Relaxed structures: Im-3m W(100) on Pbam Y4C5(110)

10 cells of W(100) on 2 of Y4C5(110), with [02-1] along [001]; the film is strained by +3.7% and −3.5% in the plane and +0.3% along its normal. The learned potential PET-MAD placed the film on the substrate, for up to three pairs of terminations. DFT then relaxed up to 6 Å on each side of the interface, with the rest of the substrate held and the rest of the film rigid, and the same atoms of each slab alone.

The interface (C40W80Y32), relaxed in r2SCAN+rVV10:
152
Lattice="7.3226 0 0 0 13.626 0 0 0 35.84" pbc="T T F"
C 1.834 7.978 6.537
C 5.495 7.978 6.537
C 1.837 6.713 6.593
C 5.498 6.713 6.593
Y 0.003 1.349 7.107
Y 3.665 1.349 7.107
Y 1.829 10.396 7.189
Y 5.49 10.396 7.189
Y 1.828 4.43 7.592
Y 5.49 4.43 7.592
C 1.832 12.788 7.567
C 5.493 12.788 7.567
C 1.834 0.315 8.247
C 5.496 0.315 8.247
Y 0.002 7.577 8.236
Y 3.663 7.577 8.236
C 3.659 3.15 8.681
C 7.32 3.15 8.681
C 0 9.98 8.73
C 3.662 9.98 8.73
C 1.831 6.053 9.315
C 5.492 6.053 9.315
Y 0.002 12.4 9.323
Y 3.663 12.4 9.323
Y 1.831 1.976 9.947
Y 5.492 1.976 9.947
C 1.83 7.076 10.166
C 5.492 7.076 10.166
Y 3.66 4.89 10.532
Y 7.322 4.89 10.532
Y 1.83 9.644 10.451
Y 5.492 9.644 10.451
C 1.833 11.989 10.957
C 5.495 11.989 10.957
C 1.833 13.277 11.298
C 5.495 13.277 11.298
C 5.494 3.559 11.877
C 1.827 3.501 12.04
C 1.831 4.792 12.402
C 5.51 4.768 12.407
Y 7.303 11.848 12.795
Y 3.698 11.923 12.797
Y 1.801 7.145 12.909
Y 5.506 7.154 12.93
Y 1.856 1.204 13.233
C 1.792 9.654 13.176
C 5.465 9.68 13.162
Y 5.537 1.289 13.332
Y 3.634 4.425 14.017
C 1.847 10.688 13.978
C 5.48 10.696 14.025
Y 0.059 4.417 14.052
C 0.049 0.098 14.409
C 3.686 0.14 14.413
C 3.681 6.799 14.5
C 7.303 6.746 14.581
C 5.517 3.238 15.15
Y 3.635 9.212 15.147
Y 7.169 9.182 15.426
Y 1.852 12.457 15.598
Y 5.535 12.327 15.792
C 1.92 3.444 15.911
Y 7.318 1.739 16.249
Y 3.781 1.771 16.205
Y 5.505 6.145 16.243
Y 1.954 6.54 16.188
C 5.793 3.595 16.435
C 2.657 4.193 16.784
C 5.282 9.716 16.838
C 0.796 10.652 16.88
C 4.113 10.177 17.585
C 1.339 11.54 17.867
W 2.065 9.435 18.217
W 6.317 3.902 18.339
W 6.51 10.65 18.323
W 1.946 2.747 18.358
W 3.402 5.187 18.402
W 4.794 8.167 18.359
W 3.48 12.088 18.424
W 5.04 0.924 18.528
W 0.381 6.738 18.514
W 0.582 13.413 18.509
W 2.709 0.566 19.925
W 7.11 1.892 19.922
W 4.18 3.224 19.913
W 1.216 4.632 19.941
W 5.638 5.998 19.89
W 2.686 7.334 19.876
W 7.112 8.718 19.946
W 4.198 10.075 19.997
W 5.72 12.724 19.996
W 1.303 11.407 20.069
W 1.987 2.579 21.543
W 6.378 3.936 21.541
W 3.459 5.291 21.532
W 4.905 8.006 21.537
W 2.013 9.355 21.541
W 4.941 1.208 21.573
W 0.517 6.655 21.578
W 6.406 10.726 21.587
W 3.468 12.126 21.57
W 0.554 13.489 21.588
W 2.729 0.529 23.117
W 7.121 1.893 23.122
W 4.193 3.251 23.101
W 1.263 4.613 23.109
W 5.656 5.977 23.111
W 2.733 7.33 23.111
W 7.122 8.69 23.121
W 4.198 10.06 23.124
W 1.276 11.419 23.14
W 5.671 12.789 23.128
W 4.929 1.205 24.717
W 2 2.568 24.717
W 6.393 3.931 24.717
W 3.464 5.293 24.717
W 0.535 6.656 24.717
W 4.929 8.018 24.717
W 2 9.381 24.717
W 6.393 10.744 24.717
W 3.464 12.106 24.717
W 0.535 13.469 24.717
W 2.733 0.525 26.265
W 7.126 1.888 26.265
W 4.197 3.251 26.265
W 1.268 4.613 26.265
W 5.662 5.976 26.265
W 2.733 7.338 26.265
W 7.126 8.701 26.265
W 4.197 10.064 26.265
W 1.268 11.426 26.265
W 5.662 12.789 26.265
W 4.931 1.208 27.914
W 2.002 2.571 27.914
W 6.396 3.933 27.914
W 3.467 5.296 27.914
W 0.538 6.659 27.914
W 4.931 8.021 27.914
W 2.002 9.384 27.914
W 6.396 10.746 27.914
W 3.467 12.109 27.914
W 0.538 13.472 27.914
W 2.742 0.529 29.318
W 7.135 1.891 29.318
W 4.206 3.254 29.318
W 1.277 4.617 29.318
W 5.671 5.979 29.318
W 2.742 7.342 29.318
W 7.135 8.704 29.318
W 4.206 10.067 29.318
W 1.277 11.43 29.318
W 5.671 12.792 29.318

The strained slab of Im-3m W(100) alone (W80), relaxed in r2SCAN+rVV10:
80
Lattice="7.3226 0 0 0 13.626 0 0 0 24" pbc="T T F"
W 5.107 1.199 6.616
W 1.861 2.608 6.616
W 6.137 3.838 6.573
W 3.762 5.353 6.585
W 0.577 6.685 6.642
W 4.657 7.988 6.577
W 2.312 9.442 6.577
W 6.392 10.748 6.642
W 3.206 12.078 6.586
W 0.83 13.593 6.574
W 1.271 4.647 8.047
W 5.731 6.003 8.045
W 7.145 8.716 8.029
W 1.237 11.429 8.046
W 5.696 12.785 8.047
W 2.786 0.565 8.067
W 7.145 1.903 8.061
W 4.181 3.241 8.067
W 2.706 7.336 8.072
W 4.262 10.096 8.072
W 4.957 1.217 9.695
W 2.01 2.59 9.696
W 6.401 3.945 9.659
W 3.495 5.305 9.665
W 0.552 6.666 9.713
W 4.95 8.032 9.667
W 2.018 9.4 9.667
W 6.415 10.766 9.713
W 3.473 12.127 9.665
W 0.567 13.487 9.66
W 2.757 0.541 11.239
W 7.145 1.903 11.236
W 4.211 3.265 11.239
W 1.282 4.629 11.238
W 5.682 5.989 11.234
W 2.749 7.355 11.236
W 7.145 8.716 11.233
W 4.219 10.077 11.236
W 1.285 11.442 11.235
W 5.685 12.803 11.238
W 4.948 1.222 12.837
W 2.019 2.584 12.837
W 6.413 3.947 12.837
W 3.484 5.31 12.837
W 0.555 6.672 12.837
W 4.948 8.035 12.837
W 2.019 9.398 12.837
W 6.413 10.76 12.837
W 3.484 12.123 12.837
W 0.555 13.485 12.837
W 2.752 0.542 14.385
W 7.146 1.904 14.385
W 4.217 3.267 14.385
W 1.288 4.63 14.385
W 5.681 5.992 14.385
W 2.752 7.355 14.385
W 7.146 8.717 14.385
W 4.217 10.08 14.385
W 1.288 11.443 14.385
W 5.681 12.805 14.385
W 4.951 1.225 16.035
W 2.022 2.587 16.035
W 6.415 3.95 16.035
W 3.486 5.312 16.035
W 0.557 6.675 16.035
W 4.951 8.038 16.035
W 2.022 9.4 16.035
W 6.415 10.763 16.035
W 3.486 12.126 16.035
W 0.557 13.488 16.035
W 2.761 0.545 17.439
W 7.155 1.908 17.439
W 4.226 3.27 17.439
W 1.297 4.633 17.439
W 5.69 5.995 17.439
W 2.761 7.358 17.439
W 7.155 8.721 17.439
W 4.226 10.083 17.439
W 1.297 11.446 17.439
W 5.69 12.808 17.439
